Relaxed structures from a DFT study of one Rh atom on free-standing monolayer 1H-MoS2 with Nb in place of one Mo

They can include metastable forms and reference structures, such as a clean host or a free molecule. Learned potentials proposed many of the starting structures, and made any amorphous part.

A slab (Mo26NbRhS54), relaxed in r2SCAN+rVV10:
82
Lattice="14.2758 8.2421 0 -14.2758 8.2421 0 0 0 17" pbc="T T F"
S -0.002 1.891 6.119
S -12.635 7.316 6.122
S 12.631 7.316 6.123
S -3.201 12.803 6.139
S -0.002 12.799 6.145
S 3.198 12.803 6.139
S -7.923 4.577 6.159
S -4.758 4.579 6.163
S -1.593 4.594 6.158
S 1.589 4.594 6.158
S 4.755 4.579 6.163
S 7.92 4.577 6.16
S -9.502 7.332 6.162
S -6.34 7.325 6.162
S -3.173 7.33 6.162
S -0.002 7.33 6.163
S 3.169 7.329 6.162
S 6.337 7.325 6.162
S 9.499 7.332 6.162
S -11.095 10.073 6.166
S -7.931 10.072 6.163
S -4.765 10.068 6.159
S -1.583 10.068 6.163
S 1.58 10.068 6.163
S 4.762 10.068 6.159
S 7.928 10.072 6.164
S 11.092 10.073 6.166
Nb -0.001 0.014 7.668
Mo -4.764 2.75 7.722
Mo 4.761 2.75 7.721
Mo -1.597 2.765 7.712
Mo 1.594 2.765 7.711
Mo -9.51 5.492 7.712
Mo -6.342 5.495 7.719
Mo -3.174 5.502 7.719
Mo -0.002 5.501 7.718
Mo 3.171 5.502 7.719
Mo 6.339 5.495 7.719
Mo 9.506 5.492 7.713
Mo -11.074 8.246 7.726
Mo -7.92 8.24 7.722
Mo -4.758 8.242 7.719
Mo -1.589 8.242 7.722
Mo 1.585 8.242 7.722
Mo 4.754 8.242 7.719
Mo 7.917 8.24 7.722
Mo 11.071 8.246 7.727
Mo -6.347 10.988 7.718
Mo -3.18 10.984 7.712
Mo -0.001 10.978 7.726
Mo 3.177 10.984 7.712
Mo 6.344 10.988 7.718
Mo -1.61 13.716 7.675
Mo 1.607 13.716 7.675
S -0.001 12.865 9.245
S -3.176 1.84 9.271
S 3.173 1.84 9.271
S -0.001 1.863 9.276
S -7.929 4.578 9.273
S -4.759 4.582 9.277
S -1.59 4.587 9.274
S 1.587 4.587 9.274
S 4.755 4.581 9.277
S 7.926 4.578 9.273
S -9.498 7.321 9.276
S -6.338 7.324 9.278
S -3.174 7.328 9.278
S -0.002 7.327 9.278
S 3.171 7.328 9.278
S 6.334 7.324 9.278
S 9.494 7.321 9.277
S -7.928 10.074 9.277
S -4.761 10.073 9.274
S -1.595 10.07 9.274
S 1.592 10.07 9.275
S 4.758 10.073 9.274
S 7.925 10.074 9.278
S -3.178 12.816 9.259
S 3.175 12.816 9.259
S -1.586 15.526 9.27
S 1.584 15.526 9.27
Rh 0.001 14.641 10.881

A slab (Mo26NbRhS54, net moment 2 μB), relaxed in r2SCAN+rVV10:
82
Lattice="14.2758 8.2421 0 -14.2758 8.2421 0 0 0 17" pbc="T T F"
S 3.109 1.809 6.947
S -0.044 1.921 6.936
S -3.225 2.067 6.899
S 4.727 4.541 6.937
S -7.907 4.606 6.936
S 1.567 4.594 6.939
S 7.839 4.581 6.924
S -4.769 4.703 6.936
S -1.596 4.683 6.939
S 3.244 7.247 6.934
S -9.55 7.328 6.944
S 6.351 7.315 6.939
S -6.387 7.358 6.939
S -3.162 7.42 6.947
S 0.017 7.361 6.946
S 12.529 7.598 6.886
S 1.876 9.893 6.85
S -4.916 10.046 6.872
S 4.886 10.039 6.93
S -8.009 10.069 6.939
S 7.955 10.134 6.941
S 0.27 12.579 6.885
S -3.314 12.827 6.923
S 1.554 15.494 6.939
S 9.451 7.416 6.968
S -1.546 10.21 7.011
S 3.265 12.768 6.954
Nb -0.071 0.04 8.501
Mo 4.698 2.723 8.502
Mo 1.556 2.78 8.502
Mo -4.777 2.894 8.503
Mo -1.636 2.877 8.502
Mo -9.482 5.494 8.501
Mo 0.002 5.545 8.502
Mo 3.176 5.455 8.502
Mo 6.296 5.48 8.503
Mo 9.352 5.502 8.502
Mo -6.36 5.555 8.502
Mo -3.179 5.601 8.502
Mo -11.152 8.217 8.501
Mo 1.695 8.16 8.501
Mo 4.805 8.21 8.502
Mo -7.976 8.254 8.502
Mo -4.808 8.276 8.501
Mo -1.559 8.299 8.5
Mo 7.894 8.295 8.503
Mo 11.002 8.58 8.503
Mo 0.486 10.74 8.499
Mo -3.478 10.894 8.5
Mo 3.331 10.898 8.501
Mo -6.436 10.99 8.502
Mo 6.399 11.019 8.502
Mo -1.407 12.263 8.499
Mo 1.669 13.665 8.5
Rh -2.333 14.393 8.5
S 9.452 7.416 10.037
S -1.545 10.211 9.988
S 3.264 12.768 10.047
S 3.109 1.809 10.056
S -0.043 1.92 10.068
S -3.225 2.067 10.106
S 4.727 4.54 10.068
S -7.908 4.606 10.068
S 1.567 4.594 10.065
S 7.84 4.581 10.081
S -4.769 4.704 10.069
S -1.596 4.684 10.065
S 3.243 7.248 10.07
S -9.551 7.328 10.058
S 6.35 7.315 10.066
S -6.387 7.358 10.065
S -3.161 7.421 10.056
S 0.017 7.362 10.055
S 12.53 7.596 10.116
S 1.875 9.894 10.15
S -4.915 10.046 10.131
S 4.885 10.039 10.073
S -8.009 10.069 10.065
S 7.954 10.134 10.065
S 0.269 12.58 10.113
S -3.312 12.827 10.078
S 1.554 15.493 10.062

A slab (Mo26NbRhS54), relaxed in r2SCAN+rVV10:
82
Lattice="14.2758 8.2421 0 -14.2758 8.2421 0 0 0 17" pbc="T T F"
Rh 0 14.657 6.433
S -0.001 1.93 7.348
S -12.476 7.416 7.282
S 12.473 7.417 7.281
S -0.001 12.617 7.301
S -3.216 1.871 7.419
S 3.214 1.871 7.419
S -7.905 4.572 7.431
S -4.764 4.589 7.447
S -1.599 4.612 7.429
S 1.597 4.612 7.429
S 4.762 4.589 7.447
S 7.903 4.573 7.43
S -9.443 7.335 7.416
S -6.326 7.324 7.447
S -3.178 7.319 7.446
S -0.001 7.319 7.442
S 3.176 7.319 7.446
S 6.325 7.324 7.447
S 9.441 7.335 7.416
S -1.605 10.017 7.415
S 1.603 10.017 7.415
S -7.921 10.077 7.443
S -4.775 10.055 7.43
S 4.773 10.055 7.43
S 7.919 10.077 7.444
S -3.226 12.788 7.367
S 3.224 12.787 7.367
Nb -0.002 0.005 8.837
Mo -1.598 13.718 8.843
Mo 1.596 13.718 8.843
Mo -4.773 2.758 8.999
Mo -1.601 2.771 8.957
Mo 1.599 2.771 8.957
Mo 4.771 2.758 8.999
Mo -9.501 5.494 8.96
Mo -6.342 5.497 9.005
Mo -3.178 5.5 9.005
Mo -0.001 5.498 8.995
Mo 3.176 5.5 9.005
Mo 6.34 5.497 9.005
Mo 9.499 5.494 8.96
Mo -7.905 8.243 9.001
Mo -4.753 8.241 9.005
Mo -1.591 8.228 8.999
Mo 1.59 8.228 8.999
Mo 4.751 8.24 9.005
Mo 7.903 8.243 9.001
Mo -11.034 8.26 8.96
Mo 11.033 8.26 8.961
Mo -0.001 10.93 8.959
Mo -6.342 10.99 8.995
Mo -3.179 10.978 8.959
Mo 3.177 10.978 8.959
Mo 6.34 10.99 8.995
S -0.001 12.845 10.412
S -1.596 15.538 10.435
S 1.594 15.538 10.434
S -3.168 1.834 10.53
S -0.001 1.829 10.48
S 3.166 1.834 10.529
S -1.587 4.57 10.545
S 1.585 4.57 10.545
S -9.502 7.314 10.538
S 9.5 7.314 10.538
S -4.745 10.086 10.546
S -1.595 10.077 10.535
S 1.592 10.077 10.535
S 4.743 10.086 10.546
S -6.332 12.825 10.546
S -3.139 12.839 10.467
S 3.137 12.839 10.467
S 6.33 12.825 10.547
S -4.762 4.58 10.565
S 4.76 4.58 10.565
S -6.334 7.327 10.567
S -3.171 7.325 10.567
S -0.001 7.32 10.559
S 3.169 7.325 10.567
S 6.332 7.327 10.567
S -7.922 10.077 10.559
S 7.92 10.077 10.559

A slab (Mo26NbRhS54, net moment 2 μB), relaxed in r2SCAN+rVV10:
82
Lattice="14.2758 8.2421 0 -14.2758 8.2421 0 0 0 17" pbc="T T F"
S 3.464 12.634 6.846
S 1.898 15.322 6.841
S -0.125 2.118 6.923
S -7.806 4.544 6.93
S -4.733 4.64 6.938
S 1.547 4.645 6.95
S 4.694 4.558 6.943
S 7.846 4.568 6.935
S -1.633 4.829 6.893
S 3.153 7.337 6.939
S 6.314 7.286 6.935
S 9.412 7.317 6.92
S 12.514 7.324 6.915
S -6.326 7.352 6.934
S -0.005 7.434 6.938
S -3.187 7.453 6.934
S 4.84 9.99 6.932
S -7.982 10.076 6.944
S -4.814 10.103 6.937
S 1.609 10.111 6.948
S 7.948 10.064 6.937
S -1.583 10.165 6.948
S -3.335 12.787 6.87
S -3.218 1.926 6.974
S -9.425 7.281 6.957
S -11.176 10.026 6.962
S 0.036 12.941 7.013
Rh -0.818 0.681 8.501
Mo 4.691 2.728 8.501
Mo -4.785 2.805 8.501
Mo 1.527 2.81 8.501
Mo -1.66 3.11 8.501
Mo -9.361 5.404 8.5
Mo -6.291 5.523 8.501
Mo 3.137 5.518 8.501
Mo 6.282 5.469 8.501
Mo 9.416 5.485 8.501
Mo -3.189 5.644 8.501
Mo -0.036 5.625 8.501
Mo -11.022 8.175 8.5
Mo -7.899 8.242 8.501
Mo 4.765 8.197 8.501
Mo 7.881 8.226 8.501
Mo 10.921 8.232 8.501
Mo -4.781 8.302 8.501
Mo -1.595 8.344 8.501
Mo 1.592 8.292 8.5
Mo 3.298 10.902 8.5
Mo -6.404 10.998 8.501
Mo -3.237 11.017 8.5
Mo 0.023 11.047 8.5
Mo 6.399 10.955 8.501
Mo 2.068 13.468 8.5
Mo -1.889 13.63 8.5
Nb 0.21 15.069 8.5
S -3.218 1.926 10.029
S -9.426 7.281 10.044
S -11.176 10.026 10.039
S 0.036 12.941 9.987
S -0.124 2.118 10.08
S -7.806 4.544 10.071
S -4.733 4.64 10.064
S 1.547 4.645 10.052
S 4.694 4.558 10.058
S 7.847 4.568 10.066
S -1.633 4.83 10.109
S 3.153 7.337 10.062
S 6.313 7.286 10.067
S 9.412 7.317 10.082
S 12.514 7.323 10.086
S -6.326 7.352 10.067
S -0.005 7.434 10.063
S -3.187 7.454 10.068
S 4.84 9.99 10.069
S -7.982 10.076 10.057
S -4.814 10.103 10.064
S 1.609 10.111 10.053
S 7.947 10.064 10.064
S -1.583 10.165 10.053
S -3.334 12.787 10.131
S 3.463 12.634 10.154
S 1.897 15.321 10.159

A slab (Mo26NbRhS54, net moment 2 μB), relaxed in r2SCAN+rVV10:
82
Lattice="14.2758 8.2421 0 -14.2758 8.2421 0 0 0 17" pbc="T T F"
S 0.461 1.502 6.505
S -1.657 5.157 6.556
S 1.501 4.542 6.796
S 4.775 4.551 6.929
S 3.156 7.36 6.928
S 0.003 7.574 6.879
S -10.888 9.959 6.873
S -9.456 7.259 7.012
S -6.336 7.287 7.043
S 6.33 7.315 7.001
S 12.564 7.307 7.048
S -3.235 7.429 7.013
S -7.869 10.026 7.007
S -4.765 10.081 7.044
S 1.58 10.15 7.009
S 4.743 10.077 7.017
S -1.619 10.152 7.02
S -6.354 12.793 7.023
S -0.029 12.842 7.049
S 3.19 12.804 7.038
S 6.351 12.791 7.049
S 1.671 15.447 6.983
S -4.783 4.503 7.066
S 9.47 7.301 7.093
S 7.909 10.048 7.091
S -3.205 12.821 7.056
S 11.096 10.049 7.205
Mo -0.721 3.24 7.328
Mo 1.755 2.617 8.311
Mo -0.046 5.711 8.322
Mo 3.131 5.478 8.414
Mo -3.181 5.529 8.494
Mo 6.303 5.47 8.538
Mo -11.037 8.209 8.528
Mo 4.722 8.219 8.537
Mo -1.588 8.309 8.539
Mo 1.578 8.285 8.514
Mo -9.486 10.961 8.51
Nb 0.018 16.456 8.486
Mo -6.345 5.463 8.612
Mo -7.915 8.208 8.586
Mo 7.861 8.199 8.621
Mo -4.78 8.253 8.601
Mo -6.352 10.971 8.591
Mo -3.196 10.999 8.611
Mo -0.018 11.013 8.59
Mo 3.168 10.988 8.587
Mo 6.302 10.965 8.606
Mo -4.809 13.698 8.614
Mo -1.625 13.728 8.617
Mo 1.598 13.699 8.595
Mo 4.773 13.71 8.603
Mo 10.995 8.206 8.713
Mo 9.456 10.927 8.711
Rh -1.982 2.563 9.07
S 0.084 1.882 9.949
S 1.51 4.535 9.85
S -1.529 4.663 9.948
S 4.663 4.57 10.034
S 3.121 7.253 10.035
S 7.852 4.551 10.143
S -12.661 7.324 10.106
S -9.51 7.311 10.14
S -3.158 7.322 10.095
S 0.002 7.344 10.064
S 6.251 7.272 10.126
S 4.711 10.02 10.139
S -11.094 10.064 10.052
S -7.952 10.059 10.125
S -1.595 10.083 10.148
S 1.575 10.066 10.125
S -4.723 4.603 10.155
S 9.396 7.23 10.202
S -6.347 7.305 10.162
S 7.803 10.025 10.195
S -4.777 10.069 10.169
S -3.205 12.812 10.18
S -0.011 12.825 10.159
S 3.177 12.802 10.162
S 6.34 12.795 10.171
S -1.594 15.562 10.175
S 10.725 9.851 10.495

A slab (Mo26NbRhS54, net moment 2 μB), relaxed in r2SCAN+rVV10:
82
Lattice="14.2758 8.2421 0 -14.2758 8.2421 0 0 0 17" pbc="T T F"
S -2.102 4.802 6.238
S 0.312 1.816 7.017
S 1.661 4.624 7.193
S -3.18 7.387 7.248
S -4.867 4.464 7.314
S 4.811 4.57 7.315
S -9.504 7.307 7.313
S -6.356 7.287 7.31
S 0.076 7.353 7.317
S 3.193 7.369 7.337
S -7.903 10.043 7.319
S -10.985 10.067 7.277
S -4.758 10.059 7.314
S -1.575 10.076 7.313
S 1.589 10.108 7.326
S 4.734 10.072 7.343
S -6.346 12.777 7.341
S -3.187 12.799 7.341
S -0.027 12.835 7.335
S 3.164 12.824 7.329
S 6.314 12.794 7.331
S 1.612 15.545 7.281
S 6.328 7.303 7.352
S 9.451 7.265 7.399
S 12.57 7.327 7.355
S 7.862 10.014 7.385
S 10.979 9.956 7.465
Mo -0.828 3.726 7.637
Mo -3.187 5.472 8.657
Nb -0.017 0.041 8.821
Mo 1.728 2.805 8.784
Mo -4.753 8.211 8.849
Mo -1.565 8.214 8.835
Mo -6.367 5.458 8.879
Mo 3.235 5.505 8.862
Mo 6.353 5.464 8.9
Mo 0.285 5.59 8.915
Mo -7.922 8.216 8.875
Mo 4.752 8.243 8.906
Mo 7.862 8.183 8.948
Mo -11.082 8.25 8.851
Mo 1.609 8.299 8.901
Mo -6.339 10.942 8.89
Mo -9.473 10.974 8.878
Mo -3.174 10.958 8.879
Mo -0.002 10.995 8.884
Mo 3.157 11.007 8.896
Mo 6.289 10.979 8.911
Mo -4.787 13.662 8.919
Mo -1.617 13.721 8.904
Mo 1.576 13.74 8.876
Mo 4.75 13.735 8.887
Mo 10.961 8.173 9.017
Mo 9.419 10.891 8.98
Rh -2.052 2.46 9.212
S -1.52 4.551 10.053
S -0.017 1.929 10.312
S -3.149 7.22 10.329
S -4.699 4.599 10.377
S 4.781 4.562 10.444
S -9.523 7.329 10.43
S -6.329 7.296 10.424
S 3.178 7.33 10.446
S -12.694 7.353 10.415
S -7.919 10.032 10.447
S -4.743 10.013 10.433
S -1.588 10.03 10.415
S -11.089 10.067 10.412
S -0.008 12.828 10.441
S 3.156 12.845 10.446
S 1.727 4.57 10.455
S 9.402 7.193 10.52
S 6.29 7.278 10.486
S 0.015 7.386 10.48
S 7.796 10.032 10.501
S 1.578 10.115 10.462
S 4.715 10.077 10.468
S -6.363 12.747 10.466
S -3.173 12.767 10.462
S 6.329 12.824 10.456
S -1.602 15.554 10.479
S 10.723 9.846 10.762

A slab (Mo26NbRhS54, net moment 2 μB), relaxed in r2SCAN+rVV10:
82
Lattice="14.2758 8.2421 0 -14.2758 8.2421 0 0 0 17" pbc="T T F"
S -2.19 4.976 6.304
S -4.928 4.492 7.316
S 1.551 4.545 7.336
S -3.191 7.489 7.337
S -6.378 7.344 7.411
S 7.858 10.003 7.429
S -4.775 10.103 7.438
S 6.287 12.799 7.448
S 0.074 1.798 7.472
S 4.755 4.567 7.469
S 9.469 7.246 7.471
S -9.535 7.309 7.486
S 6.323 7.299 7.466
S 0.086 7.407 7.475
S 3.172 7.358 7.495
S -11.074 10.035 7.483
S 11.02 9.963 7.49
S -7.944 10.063 7.463
S -1.563 10.113 7.471
S 1.601 10.108 7.504
S 4.733 10.063 7.476
S -6.361 12.789 7.465
S -3.175 12.798 7.491
S 0.004 12.815 7.529
S 3.165 12.808 7.506
S -1.622 15.498 7.536
S 1.61 15.513 7.522
Mo -0.837 3.942 7.662
Mo -3.246 5.513 8.657
Mo -6.36 5.49 8.943
Mo 1.695 2.776 9.046
Mo 3.183 5.503 9.023
Mo 6.339 5.472 9.022
Mo -7.931 8.227 9.012
Mo -1.566 8.25 8.971
Mo 4.764 8.237 9.036
Mo 7.9 8.196 9.025
Mo -4.772 8.255 8.956
Mo -9.511 10.978 9.033
Mo -6.358 10.965 9.02
Mo -3.19 10.967 9.026
Mo 6.325 10.961 9.014
Mo 9.4 10.966 8.963
Mo -4.792 13.677 9.042
Mo 4.759 13.724 9.043
Mo 0.258 5.672 9.086
Mo 10.984 8.132 9.07
Mo -11.083 8.228 9.068
Mo 1.617 8.306 9.076
Mo 0.009 10.988 9.068
Mo 3.186 10.99 9.065
Mo -1.607 13.676 9.085
Mo 1.604 13.696 9.092
Nb 0.035 16.397 9.149
Rh -1.652 2.059 9.155
S -1.561 4.382 9.853
S -4.691 4.585 10.399
S -3.168 7.202 10.396
S -6.318 7.301 10.528
S -7.89 4.572 10.555
S 1.682 4.59 10.636
S 4.761 4.585 10.581
S 9.428 7.235 10.62
S -9.481 7.311 10.6
S 3.201 7.324 10.6
S 6.332 7.297 10.59
S -7.927 10.048 10.582
S -4.77 10.024 10.566
S -1.612 10.035 10.574
S 10.926 9.968 10.618
S -11.064 10.065 10.618
S 1.604 10.108 10.641
S 4.777 10.061 10.603
S 7.895 10.052 10.573
S -6.376 12.772 10.592
S -3.21 12.757 10.613
S -0.006 12.791 10.642
S 3.211 12.802 10.632
S 0.106 1.817 10.696
S -0.017 7.422 10.659
S -1.664 15.479 10.674
S 1.658 15.5 10.694

A slab (Mo26NbRhS54, net moment 2 μB), relaxed in r2SCAN+rVV10:
82
Lattice="14.2758 8.2421 0 -14.2758 8.2421 0 0 0 17" pbc="T T F"
S 10.573 9.773 6.517
S 9.332 7.171 6.936
S 7.716 9.999 6.944
S -4.736 4.633 6.991
S 6.208 7.247 7.048
S -3.211 12.801 7.028
S 6.325 12.796 7.036
S -1.579 15.537 6.972
S 0.116 1.821 7.131
S -12.617 7.299 7.108
S -9.479 7.286 7.102
S -6.337 7.316 7.071
S -3.159 7.376 7.117
S -0.008 7.477 7.126
S -10.978 9.989 7.131
S -7.92 10.036 7.117
S 4.672 10.029 7.069
S -4.771 10.067 7.077
S -1.601 10.122 7.097
S 1.569 10.103 7.12
S -6.435 12.756 7.065
S 0.002 12.832 7.077
S 3.176 12.809 7.084
S 4.659 4.539 7.168
S -1.567 4.712 7.158
S 3.09 7.267 7.167
S 1.433 4.493 7.405
Rh -2.13 2.449 7.907
Mo 10.942 8.192 8.362
Mo 9.413 10.893 8.361
Mo 7.828 8.18 8.526
Mo -6.34 5.445 8.58
Mo -4.766 8.248 8.644
Mo -6.343 10.962 8.649
Mo -3.203 11.019 8.63
Mo 6.285 10.955 8.583
Mo -4.826 13.69 8.575
Mo -1.639 13.744 8.579
Mo 4.786 13.694 8.637
Mo -3.186 5.548 8.665
Mo 6.293 5.457 8.653
Mo -11.009 8.18 8.709
Mo -7.897 8.193 8.661
Mo 4.705 8.218 8.655
Mo -1.603 8.345 8.699
Mo 1.573 8.319 8.724
Mo -9.455 10.94 8.725
Mo -0.023 11.037 8.66
Mo 3.164 11 8.655
Mo 1.603 13.715 8.65
Nb 0.027 16.447 8.673
Mo 3.144 5.485 8.782
Mo -0.053 5.88 8.843
Mo 1.907 2.517 8.85
Mo -0.357 3.447 9.01
S 11.074 10.046 9.795
S 9.466 7.328 10.047
S 7.928 10.032 10.049
S -4.75 4.453 10.072
S 12.533 7.367 10.092
S -9.436 7.231 10.236
S -6.316 7.247 10.186
S 6.329 7.315 10.175
S -3.216 7.376 10.218
S -7.847 10.016 10.24
S -4.756 10.079 10.203
S 4.754 10.065 10.194
S -1.632 10.182 10.228
S 1.582 10.173 10.24
S -6.359 12.809 10.188
S 3.194 12.813 10.21
S 6.38 12.761 10.163
S -3.218 12.862 10.157
S -0.053 12.882 10.181
S 1.634 15.494 10.246
S 4.777 4.564 10.276
S 3.168 7.356 10.278
S 1.566 4.578 10.365
S -1.607 4.873 10.441
S -0.012 7.61 10.389
S -10.856 9.926 10.397
S 0.249 1.709 10.483

A slab (Mo26NbRhS54), relaxed in r2SCAN+rVV10:
82
Lattice="14.2758 8.2421 0 -14.2758 8.2421 0 0 0 17" pbc="T T F"
S 3.174 1.833 6.267
S -0.002 1.87 6.253
S -7.93 4.578 6.26
S -4.758 4.577 6.261
S -1.592 4.584 6.264
S 1.585 4.593 6.257
S 4.753 4.583 6.259
S 7.928 4.584 6.275
S -12.652 7.306 6.254
S -9.505 7.327 6.263
S -6.34 7.325 6.258
S -3.171 7.329 6.264
S -0.007 7.333 6.265
S 3.165 7.337 6.259
S 6.335 7.331 6.265
S 9.499 7.324 6.276
S -7.927 10.078 6.264
S -4.757 10.076 6.274
S -1.59 10.076 6.277
S 1.573 10.084 6.278
S 4.75 10.08 6.265
S 7.925 10.071 6.267
S 11.098 10.066 6.283
S -3.173 12.822 6.312
S -0.014 12.832 6.319
S 3.172 12.821 6.276
S -1.625 15.538 6.29
Mo -4.768 2.751 7.824
Mo -1.596 2.765 7.83
Mo 1.596 2.771 7.819
Mo 4.759 2.752 7.817
Mo -9.506 5.496 7.822
Mo -6.343 5.494 7.816
Mo -3.175 5.5 7.819
Mo -0.003 5.502 7.819
Mo 3.168 5.507 7.814
Mo 6.33 5.499 7.821
Mo 9.494 5.509 7.848
Nb -14.251 8.249 7.839
Mo -11.079 8.245 7.828
Mo -7.921 8.242 7.818
Mo -4.761 8.237 7.821
Mo -1.59 8.24 7.831
Mo 1.581 8.244 7.822
Mo 4.749 8.248 7.82
Mo 7.912 8.244 7.832
Mo -6.348 10.99 7.829
Mo -3.171 10.968 7.845
Mo -0.017 10.976 7.848
Mo 3.172 10.99 7.831
Mo 6.34 10.991 7.82
Mo 11.058 8.239 7.851
Mo -1.601 13.728 7.857
Mo 1.605 13.739 7.85
S 3.177 1.842 9.374
S -3.186 1.852 9.384
S 0.01 1.892 9.402
S -7.923 4.58 9.376
S -4.762 4.583 9.376
S -1.591 4.594 9.38
S 1.589 4.596 9.375
S 4.746 4.582 9.374
S 7.898 4.579 9.386
S -12.636 7.321 9.418
S -9.496 7.328 9.38
S -6.344 7.32 9.376
S -3.178 7.321 9.381
S -0.001 7.323 9.381
S 3.167 7.33 9.376
S 6.323 7.328 9.381
S 9.478 7.334 9.406
S 12.66 7.376 9.431
S -7.936 10.073 9.377
S -4.774 10.053 9.386
S -1.593 10.054 9.403
S 1.59 10.061 9.387
S 4.758 10.074 9.381
S 7.919 10.081 9.381
S -3.259 12.771 9.443
S 0.069 12.783 9.449
S 3.202 12.817 9.389
Rh -1.607 13.727 10.747

A slab (Mo26NbRhS54), relaxed in r2SCAN+rVV10:
82
Lattice="14.2758 8.2421 0 -14.2758 8.2421 0 0 0 17" pbc="T T F"
S -3.18 1.836 6.31
S 3.171 1.836 6.311
S -0.005 1.854 6.324
S -7.942 4.585 6.293
S -4.766 4.581 6.293
S -1.595 4.581 6.304
S 1.585 4.581 6.305
S 4.756 4.581 6.294
S 7.932 4.585 6.293
S -12.677 7.32 6.324
S -9.521 7.334 6.304
S -6.349 7.328 6.286
S -3.177 7.331 6.286
S -0.005 7.323 6.293
S 3.167 7.331 6.286
S 6.339 7.328 6.286
S 9.511 7.333 6.304
S 12.668 7.319 6.324
S -7.935 10.08 6.294
S -4.765 10.077 6.286
S -1.589 10.075 6.294
S 1.579 10.075 6.294
S 4.755 10.076 6.286
S 7.925 10.08 6.293
S -3.174 12.821 6.304
S -0.005 12.821 6.31
S 3.164 12.821 6.304
Mo -6.352 5.5 7.846
Mo -3.184 5.508 7.849
Mo 3.174 5.508 7.85
Mo 6.342 5.5 7.847
Mo -7.924 8.246 7.849
Mo -4.763 8.245 7.842
Mo -1.592 8.243 7.847
Mo 1.582 8.242 7.847
Mo 4.754 8.245 7.842
Mo 7.914 8.246 7.849
Mo -6.347 10.993 7.847
Mo -3.183 10.982 7.849
Mo 3.173 10.982 7.849
Mo 6.337 10.993 7.846
Nb -0.005 0.003 7.888
Mo -4.772 2.755 7.859
Mo -1.621 2.763 7.878
Mo 1.611 2.763 7.878
Mo 4.762 2.755 7.86
Mo -9.52 5.497 7.858
Mo -0.005 5.5 7.858
Mo 9.51 5.497 7.858
Mo -11.082 8.265 7.878
Mo 11.072 8.265 7.877
Mo -0.005 10.983 7.86
Mo -1.587 13.707 7.878
Mo 1.577 13.707 7.878
S -3.201 1.848 9.431
S 3.191 1.848 9.432
S -7.932 4.58 9.406
S -4.771 4.592 9.407
S -1.609 4.61 9.415
S 1.598 4.61 9.416
S 4.761 4.592 9.408
S 7.923 4.58 9.407
S -9.489 7.33 9.415
S -6.342 7.329 9.403
S -3.181 7.337 9.404
S -0.005 7.333 9.407
S 3.171 7.337 9.404
S 6.332 7.329 9.404
S 9.479 7.33 9.415
S -7.923 10.078 9.408
S -4.767 10.07 9.404
S -1.596 10.065 9.408
S 1.586 10.065 9.408
S 4.758 10.07 9.403
S 7.913 10.078 9.407
S -3.193 12.795 9.415
S -0.005 12.797 9.431
S 3.183 12.795 9.415
S -0.005 1.966 9.502
S -12.581 7.264 9.502
S 12.571 7.264 9.502
Rh -0.005 0.003 10.714

A slab (Mo26NbRhS54), relaxed in r2SCAN+rVV10:
82
Lattice="14.2758 8.2421 0 -14.2758 8.2421 0 0 0 17" pbc="T T F"
S -3.163 1.836 6.319
S 3.161 1.837 6.283
S -0.013 1.878 6.29
S -7.928 4.578 6.265
S -4.761 4.579 6.277
S -1.591 4.577 6.311
S 1.587 4.593 6.276
S 4.753 4.582 6.267
S 7.923 4.576 6.26
S -9.516 7.326 6.264
S -6.349 7.321 6.264
S -3.178 7.321 6.274
S -0.001 7.323 6.275
S 3.175 7.33 6.265
S 6.348 7.328 6.265
S 9.511 7.324 6.275
S 12.647 7.301 6.254
S -7.94 10.072 6.261
S -4.768 10.068 6.258
S -1.592 10.065 6.264
S 1.586 10.073 6.259
S 4.765 10.072 6.258
S 7.94 10.077 6.278
S -3.184 12.807 6.263
S -0.006 12.817 6.266
S 3.179 12.812 6.257
S 1.613 15.548 6.253
Mo -4.768 2.766 7.848
Mo 4.76 2.75 7.824
Mo -6.351 5.496 7.83
Mo -3.198 5.501 7.845
Mo 0.017 5.504 7.848
Mo 3.176 5.507 7.831
Mo 6.342 5.495 7.82
Mo -11.09 8.239 7.829
Mo -7.932 8.239 7.819
Mo -4.769 8.244 7.821
Mo -1.59 8.242 7.828
Mo 1.59 8.249 7.821
Mo 4.762 8.245 7.819
Mo 7.925 8.239 7.83
Mo 11.089 8.222 7.85
Mo -6.353 10.985 7.816
Mo -3.184 10.978 7.818
Mo -0.003 10.984 7.817
Mo 3.178 10.984 7.814
Mo 6.342 10.99 7.822
Mo -4.77 13.724 7.822
Mo -1.602 13.712 7.828
Mo 1.596 13.714 7.819
Mo 4.76 13.733 7.818
Nb -0.013 16.457 7.839
Mo -1.593 2.763 7.857
Mo 1.599 2.786 7.851
S 0.051 1.829 9.431
S -4.779 4.592 9.403
S 1.606 4.606 9.405
S 4.764 4.582 9.381
S -1.593 4.677 9.444
S -9.508 7.32 9.379
S -6.353 7.331 9.381
S -3.189 7.347 9.386
S 3.178 7.341 9.381
S 6.339 7.323 9.38
S 9.493 7.3 9.388
S 0.01 7.352 9.386
S 11.03 10.031 9.447
S -11.086 10.073 9.384
S -7.932 10.071 9.376
S -4.771 10.073 9.376
S -1.591 10.075 9.377
S 1.589 10.08 9.373
S 4.757 10.073 9.376
S 7.911 10.074 9.387
S -6.355 12.811 9.376
S -3.188 12.798 9.38
S 0 12.809 9.373
S 3.18 12.807 9.375
S 6.336 12.82 9.38
S -1.624 15.522 9.418
S 1.627 15.527 9.402
Rh -1.592 2.767 10.747
